Relaxed structures from a DFT study of atomic H adsorbed on Rh(111) precovered with 7.9 NH per nm²

They can include metastable forms and reference structures, such as a clean host or a free molecule. Learned potentials proposed many of the starting structures, and made any amorphous part.

A slab (H8N8Rh64), relaxed in rev-vdW-DF2 with the first 32 atoms held:
80
Lattice="10.7803 0 0 -5.3901 9.336 0 0 0 22.5" pbc="T T F"
Rh 0 1.556 6
Rh 2.695 1.556 6
Rh 5.39 1.556 6
Rh 8.085 1.556 6
Rh -1.347 3.89 6
Rh 1.347 3.89 6
Rh 4.043 3.89 6
Rh 6.738 3.89 6
Rh -2.695 6.224 6
Rh 0 6.224 6
Rh 2.695 6.224 6
Rh 5.39 6.224 6
Rh -4.043 8.558 6
Rh -1.348 8.558 6
Rh 1.348 8.558 6
Rh 4.043 8.558 6
Rh 1.347 0.778 8.2
Rh 4.043 0.778 8.2
Rh 6.738 0.778 8.2
Rh 9.433 0.778 8.2
Rh 0 3.112 8.2
Rh 2.695 3.112 8.2
Rh 5.39 3.112 8.2
Rh 8.085 3.112 8.2
Rh -1.347 5.446 8.2
Rh 1.347 5.446 8.2
Rh 4.043 5.446 8.2
Rh 6.738 5.446 8.2
Rh -2.695 7.78 8.2
Rh 0 7.78 8.2
Rh 2.695 7.78 8.2
Rh 5.39 7.78 8.2
Rh 2.701 0.002 10.366
Rh 5.386 0.001 10.364
Rh 8.091 0.002 10.366
Rh 10.776 0.001 10.364
Rh 1.35 2.333 10.412
Rh 4.043 2.326 10.362
Rh 6.74 2.333 10.412
Rh 9.433 2.326 10.362
Rh -2.689 4.67 10.367
Rh -0.005 4.669 10.364
Rh 2.701 4.67 10.366
Rh 5.386 4.669 10.364
Rh -4.041 7.001 10.412
Rh -1.348 6.994 10.362
Rh 1.349 7.001 10.412
Rh 4.043 6.994 10.362
Rh -1.347 3.847 12.539
Rh 4.043 3.847 12.538
Rh 1.343 3.964 12.545
Rh 6.733 3.965 12.545
Rh -1.347 8.515 12.539
Rh 4.043 8.515 12.539
Rh -4.047 8.632 12.545
Rh 1.343 8.633 12.545
Rh -0.006 1.57 12.74
Rh 5.384 1.57 12.739
Rh -0.006 6.238 12.74
Rh 5.384 6.238 12.74
Rh 2.698 1.567 12.752
Rh 8.088 1.567 12.752
Rh -2.692 6.235 12.752
Rh 2.698 6.235 12.752
N 1.34 0.711 13.919
N 6.731 0.711 13.919
N -1.347 2.451 13.917
N 4.043 2.451 13.917
N 1.341 5.379 13.919
N 6.731 5.379 13.919
N -1.347 7.119 13.917
N 4.044 7.119 13.917
H 1.329 0.656 14.945
H 6.72 0.656 14.945
H -1.339 2.52 14.942
H 4.051 2.52 14.942
H 1.331 5.324 14.945
H 6.721 5.324 14.945
H -1.339 7.187 14.943
H 4.051 7.188 14.943

A slab (H8N8Rh64), relaxed in rev-vdW-DF2 with the first 32 atoms held:
80
Lattice="10.7803 0 0 -5.3901 9.336 0 0 0 22.5" pbc="T T F"
Rh 0 1.556 6
Rh 2.695 1.556 6
Rh 5.39 1.556 6
Rh 8.085 1.556 6
Rh -1.347 3.89 6
Rh 1.347 3.89 6
Rh 4.043 3.89 6
Rh 6.738 3.89 6
Rh -2.695 6.224 6
Rh 0 6.224 6
Rh 2.695 6.224 6
Rh 5.39 6.224 6
Rh -4.043 8.558 6
Rh -1.348 8.558 6
Rh 1.348 8.558 6
Rh 4.043 8.558 6
Rh 1.347 0.778 8.2
Rh 4.043 0.778 8.2
Rh 6.738 0.778 8.2
Rh 9.433 0.778 8.2
Rh 0 3.112 8.2
Rh 2.695 3.112 8.2
Rh 5.39 3.112 8.2
Rh 8.085 3.112 8.2
Rh -1.347 5.446 8.2
Rh 1.347 5.446 8.2
Rh 4.043 5.446 8.2
Rh 6.738 5.446 8.2
Rh -2.695 7.78 8.2
Rh 0 7.78 8.2
Rh 2.695 7.78 8.2
Rh 5.39 7.78 8.2
Rh -1.348 7.006 10.349
Rh 5.388 9.332 10.334
Rh -1.341 2.332 10.358
Rh 1.352 2.336 10.367
Rh 4.045 2.339 10.367
Rh 6.735 2.335 10.358
Rh -2.685 4.675 10.4
Rh 0.003 4.663 10.386
Rh 2.698 4.675 10.405
Rh 5.395 4.666 10.363
Rh -4.046 7.016 10.365
Rh 1.334 6.995 10.381
Rh 4.048 7.002 10.375
Rh -2.676 9.329 10.419
Rh 0.008 9.325 10.351
Rh 2.7 9.329 10.409
Rh 5.399 1.541 12.522
Rh 8.079 1.612 12.538
Rh -2.727 6.29 12.549
Rh 0.007 1.509 12.559
Rh 2.693 1.581 12.565
Rh 5.428 6.205 12.552
Rh 2.684 6.292 12.567
Rh -4.06 8.57 12.589
Rh -1.327 3.846 12.721
Rh 1.388 3.89 12.69
Rh 4.059 3.909 12.732
Rh 6.74 3.902 12.74
Rh -0.045 6.209 12.726
Rh -1.375 8.63 12.748
Rh 1.363 8.581 12.742
Rh 4.059 8.565 12.765
N 0.091 0.061 13.89
N 5.405 0.158 13.895
N 2.713 3.032 13.901
N 8.083 3.031 13.911
N 0.045 4.625 13.911
N 5.396 4.787 13.911
N -1.486 7.013 13.867
N 2.703 7.714 13.926
H 0.164 0.12 14.912
H 5.402 0.218 14.922
H 2.693 3.001 14.927
H 8.086 2.967 14.936
H 0.039 4.633 14.939
H 5.404 4.851 14.936
H -1.516 6.96 14.893
H 2.695 7.662 14.952

A slab (H8N8Rh64), relaxed in rev-vdW-DF2 with the first 32 atoms held:
80
Lattice="10.7803 0 0 -5.3901 9.336 0 0 0 22.5" pbc="T T F"
Rh 0 1.556 6
Rh 2.695 1.556 6
Rh 5.39 1.556 6
Rh 8.085 1.556 6
Rh -1.347 3.89 6
Rh 1.347 3.89 6
Rh 4.043 3.89 6
Rh 6.738 3.89 6
Rh -2.695 6.224 6
Rh 0 6.224 6
Rh 2.695 6.224 6
Rh 5.39 6.224 6
Rh -4.043 8.558 6
Rh -1.348 8.558 6
Rh 1.348 8.558 6
Rh 4.043 8.558 6
Rh 1.347 0.778 8.2
Rh 4.043 0.778 8.2
Rh 6.738 0.778 8.2
Rh 9.433 0.778 8.2
Rh 0 3.112 8.2
Rh 2.695 3.112 8.2
Rh 5.39 3.112 8.2
Rh 8.085 3.112 8.2
Rh -1.347 5.446 8.2
Rh 1.347 5.446 8.2
Rh 4.043 5.446 8.2
Rh 6.738 5.446 8.2
Rh -2.695 7.78 8.2
Rh 0 7.78 8.2
Rh 2.695 7.78 8.2
Rh 5.39 7.78 8.2
Rh -0.001 0.005 10.331
Rh 2.693 0.012 10.377
Rh 5.386 -0.001 10.377
Rh 8.098 0.001 10.364
Rh 1.34 2.326 10.425
Rh 4.044 2.34 10.37
Rh 6.732 2.329 10.403
Rh 9.428 2.325 10.352
Rh -2.688 4.671 10.366
Rh 0.001 4.67 10.364
Rh 2.69 4.665 10.359
Rh 5.39 4.662 10.354
Rh -1.349 7.005 10.353
Rh 1.358 7.008 10.409
Rh 4.048 6.993 10.411
Rh 6.734 7.005 10.401
Rh -1.342 3.864 12.528
Rh -1.377 8.559 12.544
Rh 2.705 1.566 12.567
Rh 1.324 3.912 12.58
Rh 6.758 3.93 12.562
Rh -4.046 8.612 12.565
Rh 1.394 8.616 12.576
Rh 4.069 8.551 12.593
Rh 5.378 1.556 12.729
Rh 8.074 1.589 12.744
Rh 4.038 3.877 12.717
Rh -2.651 6.245 12.71
Rh 5.431 6.232 12.711
Rh -0.017 6.274 12.679
Rh 0.03 1.585 12.789
Rh 2.657 6.285 12.759
N 6.735 0.722 13.922
N 3.95 2.294 13.909
N -1.357 2.482 13.908
N 1.27 5.393 13.879
N 6.809 5.388 13.88
N 4.046 5.475 13.893
N -1.334 7.135 13.896
N 5.408 9.234 13.868
H 6.737 0.687 14.948
H 3.903 2.283 14.936
H -1.365 2.539 14.934
H 1.257 5.368 14.905
H 6.772 5.35 14.906
H 4.069 5.461 14.921
H -1.323 7.176 14.923
H 5.395 9.163 14.892

A slab (H8N8Rh64), relaxed in rev-vdW-DF2 with the first 32 atoms held:
80
Lattice="10.7803 0 0 -5.3901 9.336 0 0 0 22.5" pbc="T T F"
Rh 0 1.556 6
Rh 2.695 1.556 6
Rh 5.39 1.556 6
Rh 8.085 1.556 6
Rh -1.347 3.89 6
Rh 1.347 3.89 6
Rh 4.043 3.89 6
Rh 6.738 3.89 6
Rh -2.695 6.224 6
Rh 0 6.224 6
Rh 2.695 6.224 6
Rh 5.39 6.224 6
Rh -4.043 8.558 6
Rh -1.348 8.558 6
Rh 1.348 8.558 6
Rh 4.043 8.558 6
Rh 1.347 0.778 8.2
Rh 4.043 0.778 8.2
Rh 6.738 0.778 8.2
Rh 9.433 0.778 8.2
Rh 0 3.112 8.2
Rh 2.695 3.112 8.2
Rh 5.39 3.112 8.2
Rh 8.085 3.112 8.2
Rh -1.347 5.446 8.2
Rh 1.347 5.446 8.2
Rh 4.043 5.446 8.2
Rh 6.738 5.446 8.2
Rh -2.695 7.78 8.2
Rh 0 7.78 8.2
Rh 2.695 7.78 8.2
Rh 5.39 7.78 8.2
Rh 5.387 9.334 10.331
Rh 2.699 0.009 10.402
Rh 8.091 0.002 10.382
Rh -1.336 2.331 10.371
Rh 1.356 2.335 10.4
Rh 4.048 2.345 10.363
Rh 6.733 2.34 10.367
Rh -2.687 4.671 10.396
Rh 0.001 4.661 10.379
Rh 2.696 4.674 10.39
Rh 5.393 4.666 10.365
Rh -4.038 7.011 10.365
Rh -1.351 7.003 10.354
Rh 1.332 6.99 10.369
Rh 4.05 7.002 10.382
Rh 0.006 9.325 10.371
Rh 0.012 1.506 12.563
Rh 5.424 1.508 12.584
Rh 8.041 1.58 12.564
Rh 1.349 3.901 12.643
Rh 5.441 6.214 12.558
Rh -2.717 6.281 12.56
Rh 2.68 6.284 12.583
Rh -4.086 8.557 12.582
Rh 1.396 8.562 12.595
Rh 2.734 1.568 12.733
Rh -1.346 3.83 12.715
Rh 6.734 3.885 12.735
Rh 4.059 3.956 12.713
Rh -0.032 6.22 12.718
Rh -1.33 8.568 12.675
Rh 4.045 8.566 12.788
N 0.084 0.055 13.894
N 4.148 0.773 13.885
N 8.073 3.018 13.915
N 2.678 3.177 13.896
N 0.03 4.624 13.895
N 5.408 4.788 13.909
N -1.454 7.016 13.869
N 2.634 7.75 13.905
H 0.168 0.104 14.916
H 4.179 0.788 14.912
H 8.071 2.956 14.94
H 2.652 3.192 14.923
H 0.047 4.621 14.923
H 5.404 4.848 14.934
H -1.489 6.984 14.895
H 2.554 7.718 14.928

A slab (H9N8Rh64), relaxed in rev-vdW-DF2 with the first 32 atoms held:
81
Lattice="10.7803 0 0 -5.3901 9.336 0 0 0 22.5" pbc="T T F"
Rh 0 1.556 6
Rh 2.695 1.556 6
Rh 5.39 1.556 6
Rh 8.085 1.556 6
Rh -1.347 3.89 6
Rh 1.347 3.89 6
Rh 4.043 3.89 6
Rh 6.738 3.89 6
Rh -2.695 6.224 6
Rh 0 6.224 6
Rh 2.695 6.224 6
Rh 5.39 6.224 6
Rh -4.043 8.558 6
Rh -1.348 8.558 6
Rh 1.348 8.558 6
Rh 4.043 8.558 6
Rh 1.347 0.778 8.2
Rh 4.043 0.778 8.2
Rh 6.738 0.778 8.2
Rh 9.433 0.778 8.2
Rh 0 3.112 8.2
Rh 2.695 3.112 8.2
Rh 5.39 3.112 8.2
Rh 8.085 3.112 8.2
Rh -1.347 5.446 8.2
Rh 1.347 5.446 8.2
Rh 4.043 5.446 8.2
Rh 6.738 5.446 8.2
Rh -2.695 7.78 8.2
Rh 0 7.78 8.2
Rh 2.695 7.78 8.2
Rh 5.39 7.78 8.2
Rh 2.689 4.666 10.347
Rh 5.394 0.012 10.358
Rh 8.083 0.001 10.374
Rh 1.348 2.327 10.365
Rh 4.04 2.332 10.394
Rh 6.736 2.325 10.359
Rh 9.436 2.324 10.394
Rh 0.006 4.672 10.364
Rh 5.394 4.673 10.366
Rh 8.08 4.668 10.356
Rh -4.041 6.997 10.362
Rh -1.35 7.011 10.401
Rh 1.348 6.992 10.39
Rh 4.045 7.011 10.399
Rh -5.372 9.333 10.38
Rh -2.691 9.334 10.404
Rh -1.357 3.929 12.512
Rh 4.034 3.946 12.543
Rh 6.743 3.861 12.534
Rh -4.032 8.507 12.546
Rh 1.343 3.888 12.559
Rh 2.712 6.187 12.642
Rh 1.347 8.517 12.595
Rh 4.025 8.617 12.601
Rh 0.008 1.564 12.717
Rh 2.651 1.586 12.681
Rh 5.386 1.617 12.724
Rh 8.073 1.573 12.721
Rh -2.718 6.214 12.739
Rh -1.325 8.601 12.72
Rh 0.027 6.167 12.763
Rh 5.389 6.224 12.757
H 2.733 7.774 13.565
N 9.442 0.762 13.912
N 3.999 0.855 13.905
N 1.337 2.457 13.898
N 6.743 2.456 13.906
N -1.372 5.312 13.899
N 4.009 5.365 13.904
N -4.048 7.109 13.922
N 0.065 7.788 13.88
H 9.421 0.717 14.938
H 3.992 0.847 14.934
H 1.348 2.496 14.925
H 6.744 2.524 14.932
H -1.373 5.251 14.924
H 3.967 5.323 14.928
H -4.037 7.174 14.947
H 0.1 7.834 14.905

A slab (H9N8Rh64), relaxed in rev-vdW-DF2 with the first 32 atoms held:
81
Lattice="10.7803 0 0 -5.3901 9.336 0 0 0 22.5" pbc="T T F"
Rh 0 1.556 6
Rh 2.695 1.556 6
Rh 5.39 1.556 6
Rh 8.085 1.556 6
Rh -1.347 3.89 6
Rh 1.347 3.89 6
Rh 4.043 3.89 6
Rh 6.738 3.89 6
Rh -2.695 6.224 6
Rh 0 6.224 6
Rh 2.695 6.224 6
Rh 5.39 6.224 6
Rh -4.043 8.558 6
Rh -1.348 8.558 6
Rh 1.348 8.558 6
Rh 4.043 8.558 6
Rh 1.347 0.778 8.2
Rh 4.043 0.778 8.2
Rh 6.738 0.778 8.2
Rh 9.433 0.778 8.2
Rh 0 3.112 8.2
Rh 2.695 3.112 8.2
Rh 5.39 3.112 8.2
Rh 8.085 3.112 8.2
Rh -1.347 5.446 8.2
Rh 1.347 5.446 8.2
Rh 4.043 5.446 8.2
Rh 6.738 5.446 8.2
Rh -2.695 7.78 8.2
Rh 0 7.78 8.2
Rh 2.695 7.78 8.2
Rh 5.39 7.78 8.2
Rh 8.084 0.005 10.347
Rh 1.352 2.327 10.336
Rh 6.729 2.324 10.348
Rh 0.005 0.011 10.382
Rh 4.044 2.326 10.406
Rh 9.425 2.322 10.424
Rh -2.696 4.67 10.36
Rh -0.003 4.671 10.363
Rh 2.69 4.666 10.355
Rh 5.392 4.671 10.358
Rh -1.344 7.009 10.402
Rh 1.352 6.998 10.385
Rh 4.04 7.011 10.401
Rh 6.733 6.995 10.362
Rh -2.703 9.331 10.375
Rh 0.017 9.33 10.383
Rh 1.345 3.855 12.542
Rh 4.039 3.942 12.534
Rh 6.727 3.881 12.52
Rh 0.019 1.603 12.641
Rh -1.361 3.913 12.564
Rh -4.05 8.52 12.591
Rh -1.345 8.628 12.567
Rh 4.037 8.622 12.588
Rh 2.689 1.573 12.747
Rh 8.102 1.634 12.733
Rh -2.699 6.237 12.707
Rh -0.039 6.214 12.682
Rh 2.678 6.186 12.714
Rh 5.387 6.218 12.745
Rh 1.369 8.531 12.718
Rh 5.375 1.581 12.763
H 0.026 0.015 13.552
N 8.142 0.024 13.868
N 4.026 0.712 13.93
N 1.309 2.443 13.897
N 6.724 2.505 13.898
N -1.365 5.365 13.897
N 4.036 5.358 13.911
N 1.296 6.947 13.908
N -4.029 7.056 13.914
H 8.175 0.002 14.895
H 1.276 2.491 14.923
H 6.749 2.567 14.924
H -1.359 5.349 14.924
H 4.021 5.297 14.936
H 1.298 6.953 14.936
H -4.032 7.105 14.94
H 4.007 0.661 14.955

A slab (H9N8Rh64), relaxed in rev-vdW-DF2 with the first 32 atoms held:
81
Lattice="10.7803 0 0 -5.3901 9.336 0 0 0 22.5" pbc="T T F"
Rh 0 1.556 6
Rh 2.695 1.556 6
Rh 5.39 1.556 6
Rh 8.085 1.556 6
Rh -1.347 3.89 6
Rh 1.347 3.89 6
Rh 4.043 3.89 6
Rh 6.738 3.89 6
Rh -2.695 6.224 6
Rh 0 6.224 6
Rh 2.695 6.224 6
Rh 5.39 6.224 6
Rh -4.043 8.558 6
Rh -1.348 8.558 6
Rh 1.348 8.558 6
Rh 4.043 8.558 6
Rh 1.347 0.778 8.2
Rh 4.043 0.778 8.2
Rh 6.738 0.778 8.2
Rh 9.433 0.778 8.2
Rh 0 3.112 8.2
Rh 2.695 3.112 8.2
Rh 5.39 3.112 8.2
Rh 8.085 3.112 8.2
Rh -1.347 5.446 8.2
Rh 1.347 5.446 8.2
Rh 4.043 5.446 8.2
Rh 6.738 5.446 8.2
Rh -2.695 7.78 8.2
Rh 0 7.78 8.2
Rh 2.695 7.78 8.2
Rh 5.39 7.78 8.2
Rh 2.705 0.003 10.369
Rh 5.384 0.001 10.367
Rh 1.362 2.338 10.414
Rh 4.043 2.326 10.362
Rh 6.728 2.339 10.414
Rh -1.347 2.355 10.366
Rh -2.69 4.674 10.368
Rh -0.002 4.673 10.365
Rh 2.702 4.67 10.367
Rh 5.387 4.668 10.366
Rh -4.04 6.998 10.417
Rh -1.347 6.993 10.363
Rh 1.351 6.999 10.417
Rh 4.044 6.981 10.362
Rh -5.367 9.324 10.36
Rh 2.674 9.327 10.361
H 9.441 0.802 11.451
Rh 4.044 3.846 12.54
Rh 1.345 3.965 12.546
Rh 6.736 3.966 12.546
Rh -1.345 8.515 12.542
Rh -1.345 3.871 12.556
Rh 4.045 8.488 12.558
Rh -4.037 8.631 12.557
Rh 1.338 8.631 12.559
Rh 5.383 1.569 12.742
Rh -0.003 6.243 12.744
Rh 5.386 6.232 12.748
Rh 0.006 1.593 12.806
Rh 2.702 1.566 12.753
Rh 8.079 1.59 12.816
Rh -2.693 6.24 12.761
Rh 2.699 6.23 12.757
N 1.364 0.701 13.938
N 6.711 0.703 13.938
N 4.045 2.453 13.919
N 1.34 5.377 13.923
N 6.734 5.375 13.925
N -1.344 7.12 13.922
N 4.043 7.091 13.94
N -1.347 2.502 13.957
H 4.052 2.518 14.944
H 1.332 5.324 14.948
H -1.334 7.187 14.947
H 1.39 0.63 14.962
H 6.668 0.635 14.962
H -1.341 2.607 14.979
H 6.721 5.318 14.951
H 4.048 7.14 14.966

A slab (H9N8Rh64), relaxed in rev-vdW-DF2 with the first 32 atoms held:
81
Lattice="10.7803 0 0 -5.3901 9.336 0 0 0 22.5" pbc="T T F"
Rh 0 1.556 6
Rh 2.695 1.556 6
Rh 5.39 1.556 6
Rh 8.085 1.556 6
Rh -1.347 3.89 6
Rh 1.347 3.89 6
Rh 4.043 3.89 6
Rh 6.738 3.89 6
Rh -2.695 6.224 6
Rh 0 6.224 6
Rh 2.695 6.224 6
Rh 5.39 6.224 6
Rh -4.043 8.558 6
Rh -1.348 8.558 6
Rh 1.348 8.558 6
Rh 4.043 8.558 6
Rh 1.347 0.778 8.2
Rh 4.043 0.778 8.2
Rh 6.738 0.778 8.2
Rh 9.433 0.778 8.2
Rh 0 3.112 8.2
Rh 2.695 3.112 8.2
Rh 5.39 3.112 8.2
Rh 8.085 3.112 8.2
Rh -1.347 5.446 8.2
Rh 1.347 5.446 8.2
Rh 4.043 5.446 8.2
Rh 6.738 5.446 8.2
Rh -2.695 7.78 8.2
Rh 0 7.78 8.2
Rh 2.695 7.78 8.2
Rh 5.39 7.78 8.2
Rh 0.005 0.005 10.359
Rh 2.692 0.004 10.357
Rh 5.395 0.007 10.361
Rh 8.082 0.006 10.358
Rh -1.34 2.344 10.409
Rh 1.351 2.325 10.372
Rh 4.04 2.343 10.409
Rh 6.738 2.329 10.36
Rh 0.009 4.667 10.38
Rh 2.687 4.667 10.378
Rh 5.396 4.672 10.367
Rh 8.081 4.671 10.365
Rh -1.345 6.999 10.408
Rh 1.347 6.993 10.36
Rh 4.045 7.001 10.407
Rh 6.737 6.996 10.359
Rh 6.739 3.857 12.54
Rh -4.041 8.529 12.531
Rh 1.348 8.542 12.525
Rh -1.344 8.629 12.539
Rh 4.031 8.629 12.539
Rh -1.357 3.974 12.559
Rh 4.047 3.974 12.559
Rh -0.013 1.556 12.699
Rh 2.705 1.562 12.694
Rh 5.396 1.578 12.745
Rh 8.076 1.581 12.733
Rh 1.349 3.892 12.716
Rh 5.402 6.249 12.743
Rh -2.708 6.25 12.729
Rh 2.698 6.268 12.738
Rh -0.003 6.267 12.761
N 4.039 0.715 13.907
N 9.427 0.718 13.904
N 1.343 2.317 13.895
N 6.738 2.457 13.916
N -1.374 5.402 13.916
N 4.056 5.404 13.914
N -4.04 7.137 13.912
N 1.355 7.171 13.912
H 1.351 4.629 14.105
H 4.021 0.663 14.932
H 9.432 0.671 14.93
H 1.345 2.334 14.92
H 6.744 2.523 14.942
H -1.384 5.345 14.941
H 4.04 5.349 14.94
H -4.033 7.201 14.938
H 1.369 7.234 14.938

A slab (H9N8Rh64), relaxed in rev-vdW-DF2 with the first 32 atoms held:
81
Lattice="10.7803 0 0 -5.3901 9.336 0 0 0 22.5" pbc="T T F"
Rh 0 1.556 6
Rh 2.695 1.556 6
Rh 5.39 1.556 6
Rh 8.085 1.556 6
Rh -1.347 3.89 6
Rh 1.347 3.89 6
Rh 4.043 3.89 6
Rh 6.738 3.89 6
Rh -2.695 6.224 6
Rh 0 6.224 6
Rh 2.695 6.224 6
Rh 5.39 6.224 6
Rh -4.043 8.558 6
Rh -1.348 8.558 6
Rh 1.348 8.558 6
Rh 4.043 8.558 6
Rh 1.347 0.778 8.2
Rh 4.043 0.778 8.2
Rh 6.738 0.778 8.2
Rh 9.433 0.778 8.2
Rh 0 3.112 8.2
Rh 2.695 3.112 8.2
Rh 5.39 3.112 8.2
Rh 8.085 3.112 8.2
Rh -1.347 5.446 8.2
Rh 1.347 5.446 8.2
Rh 4.043 5.446 8.2
Rh 6.738 5.446 8.2
Rh -2.695 7.78 8.2
Rh 0 7.78 8.2
Rh 2.695 7.78 8.2
Rh 5.39 7.78 8.2
Rh 1.348 2.332 10.35
Rh 0.005 0.019 10.397
Rh 8.088 0.017 10.394
Rh -1.347 2.334 10.38
Rh 4.043 2.331 10.398
Rh 6.735 2.332 10.351
Rh -2.692 4.665 10.389
Rh 0 4.666 10.392
Rh 2.69 4.669 10.358
Rh 5.396 4.669 10.358
Rh -1.346 6.994 10.401
Rh 1.349 6.996 10.361
Rh 4.042 7.005 10.393
Rh 6.734 6.993 10.364
Rh -2.705 9.328 10.361
Rh 0.012 9.331 10.364
Rh 1.368 3.846 12.544
Rh 4.037 3.938 12.542
Rh -4.073 8.511 12.549
Rh -1.352 8.584 12.548
Rh 6.717 3.848 12.552
Rh 1.379 8.514 12.555
Rh 4.042 8.599 12.573
Rh 0.028 1.515 12.716
Rh 2.715 1.527 12.694
Rh 5.357 1.529 12.705
Rh 8.041 1.513 12.709
Rh -1.352 3.904 12.692
Rh -2.708 6.24 12.716
Rh 0.005 6.239 12.716
Rh 2.692 6.213 12.732
Rh 5.392 6.207 12.747
N 4.033 0.675 13.904
N 9.421 2.308 13.862
N 1.402 2.396 13.866
N 6.674 2.396 13.868
N 4.036 5.357 13.916
N -1.35 5.453 13.921
N -4.048 7.093 13.912
N 1.347 7.084 13.906
H 4.024 8.588 14.161
H 4.025 0.657 14.931
H 9.414 2.297 14.891
H 1.371 2.432 14.893
H 6.714 2.43 14.895
H 4.025 5.314 14.942
H -1.351 5.449 14.949
H 1.363 7.137 14.932
H -4.057 7.152 14.938

A slab (H8N8Rh64), relaxed in rev-vdW-DF2 with the first 32 atoms held:
80
Lattice="10.7803 0 0 -5.3901 9.336 0 0 0 22.5" pbc="T T F"
Rh 0 1.556 6
Rh 2.695 1.556 6
Rh 5.39 1.556 6
Rh 8.085 1.556 6
Rh -1.347 3.89 6
Rh 1.347 3.89 6
Rh 4.043 3.89 6
Rh 6.738 3.89 6
Rh -2.695 6.224 6
Rh 0 6.224 6
Rh 2.695 6.224 6
Rh 5.39 6.224 6
Rh -4.043 8.558 6
Rh -1.348 8.558 6
Rh 1.348 8.558 6
Rh 4.043 8.558 6
Rh 1.347 0.778 8.2
Rh 4.043 0.778 8.2
Rh 6.738 0.778 8.2
Rh 9.433 0.778 8.2
Rh 0 3.112 8.2
Rh 2.695 3.112 8.2
Rh 5.39 3.112 8.2
Rh 8.085 3.112 8.2
Rh -1.347 5.446 8.2
Rh 1.347 5.446 8.2
Rh 4.043 5.446 8.2
Rh 6.738 5.446 8.2
Rh -2.695 7.78 8.2
Rh 0 7.78 8.2
Rh 2.695 7.78 8.2
Rh 5.39 7.78 8.2
Rh 2.689 4.665 10.348
Rh 0.016 0 10.379
Rh 5.392 0.012 10.36
Rh 8.084 0.005 10.362
Rh 1.347 2.327 10.368
Rh 4.039 2.334 10.396
Rh 6.735 2.328 10.361
Rh 9.434 2.326 10.4
Rh 0.006 4.671 10.365
Rh 5.394 4.672 10.372
Rh 8.081 4.668 10.359
Rh -4.041 6.997 10.362
Rh -1.352 7.01 10.402
Rh 1.345 6.993 10.378
Rh 4.046 7.008 10.39
Rh -2.691 9.335 10.406
Rh -1.354 3.934 12.515
Rh 6.745 3.853 12.54
Rh -4.038 8.507 12.546
Rh 1.345 3.888 12.563
Rh 4.029 3.956 12.559
Rh 2.711 6.22 12.606
Rh 1.381 8.501 12.562
Rh 3.999 8.596 12.562
Rh -0.005 1.552 12.73
Rh 2.646 1.583 12.688
Rh 5.385 1.613 12.72
Rh 8.074 1.55 12.73
Rh -2.722 6.216 12.737
Rh -1.307 8.593 12.732
Rh 0.041 6.174 12.764
Rh 5.375 6.234 12.76
N 9.426 0.698 13.913
N 4 0.851 13.907
N 6.743 2.445 13.908
N 1.328 2.453 13.9
N -1.367 5.325 13.896
N 3.968 5.41 13.9
N -4.052 7.109 13.922
N 0.127 7.795 13.879
H 9.412 0.648 14.939
H 3.998 0.851 14.935
H 1.344 2.492 14.927
H 6.737 2.507 14.934
H -1.368 5.27 14.921
H 3.908 5.364 14.923
H -4.043 7.171 14.947
H 0.156 7.853 14.904
